Relaxed structures from a DFT study of the gas-phase reaction Al(CH3CH(CH3)O)(CH3)2 + HOSiH2OSiH2OH → Al(OSiH2OSiH2OH)(CH3CH(CH3)O)(CH3) + CH4; second reactant: a molecular model of a pair of neighbouring silanols, surface modeled: silica

They can include metastable forms and fragments. Learned potentials proposed many of the starting structures.

The reactants' complex (1 Al, 5 C, 19 H, 4 O and 2 Si atoms, singlet), relaxed in ωB97X-D3(BJ):
31
pbc="F F F"
Al -0.171 1.124 -0.673
C -0.818 2.621 0.406
H -1.859 2.887 0.153
H -0.793 2.395 1.486
H -0.217 3.535 0.248
C -0.148 1.216 -2.624
H 0.281 0.307 -3.079
H -1.167 1.336 -3.034
H 0.437 2.077 -2.993
C -2.994 -0.485 0.411
H -2.808 -0.03 1.395
H -3.182 0.324 -0.314
H -3.903 -1.104 0.474
C -1.799 -1.322 -0.027
H -1.628 -2.12 0.72
C -1.986 -1.954 -1.4
H -1.09 -2.524 -1.686
H -2.851 -2.636 -1.402
H -2.156 -1.174 -2.16
O -0.631 -0.509 -0.026
O 3.869 0.919 1.114
H 4.343 1.666 1.49
Si 3.841 -0.533 1.956
H 5.115 -1.26 1.742
H 3.678 -0.214 3.4
O 2.61 -1.347 1.334
Si 1.016 -1.086 0.769
H 0.339 -1.063 2.089
H 0.943 -2.314 -0.053
O 1.427 0.449 0.035
H 2.302 0.824 0.253

An intermediate (1 Al, 5 C, 19 H, 4 O and 2 Si atoms, singlet), relaxed in ωB97X-D3(BJ):
31
pbc="F F F"
Al -0.87 -0.098 -0.778
C -1.776 -0.906 -2.29
H -2.844 -0.63 -2.314
H -1.331 -0.592 -3.249
H -1.728 -2.007 -2.25
C 0.372 -3.266 -0.237
H 1.21 -3.664 0.353
H -0.155 -4.093 -0.735
H 0.76 -2.57 -0.995
C 3.106 -0.342 -0.303
H 3.852 -0.433 0.504
H 3.48 0.38 -1.048
H 3.003 -1.32 -0.796
C 1.759 0.121 0.241
H 1.411 -0.622 0.986
C 1.866 1.476 0.942
H 2.199 2.245 0.224
H 2.59 1.446 1.772
H 0.894 1.782 1.363
O 0.831 0.198 -0.824
O -1.249 1.869 -0.88
H -0.332 2.182 -0.959
Si -2.248 2.645 0.251
H -1.91 4.082 0.204
H -3.61 2.34 -0.228
O -1.963 2.053 1.728
Si -1.785 0.445 2.153
H -3.036 0.022 2.825
H -0.645 0.389 3.099
O -1.525 -0.391 0.808
H -0.326 -2.74 0.431

The reactants' complex (1 Al, 5 C, 19 H, 4 O and 2 Si atoms, singlet), relaxed in ωB97X-D3(BJ):
31
pbc="F F F"
Al -0.073 1.166 -0.616
C -0.614 2.668 0.512
H -1.626 3.027 0.255
H -0.627 2.399 1.583
H 0.061 3.535 0.399
C -0.002 1.335 -2.561
H 0.351 0.409 -3.047
H -0.996 1.566 -2.983
H 0.669 2.151 -2.882
C -3.035 -0.261 0.376
H -2.825 0.12 1.386
H -3.149 0.602 -0.302
H -3.99 -0.807 0.395
C -1.905 -1.164 -0.102
H -1.807 -2.015 0.597
C -2.124 -1.697 -1.512
H -1.273 -2.321 -1.824
H -3.041 -2.304 -1.562
H -2.219 -0.863 -2.226
O -0.677 -0.448 -0.044
O 3.923 0.532 1.179
H 4.465 1.214 1.587
Si 3.767 -0.95 1.952
H 4.97 -1.776 1.696
H 3.635 -0.687 3.41
O 2.466 -1.62 1.3
Si 0.907 -1.199 0.734
H 0.216 -1.191 2.047
H 0.746 -2.371 -0.154
O 1.452 0.333 0.086
H 2.356 0.62 0.322
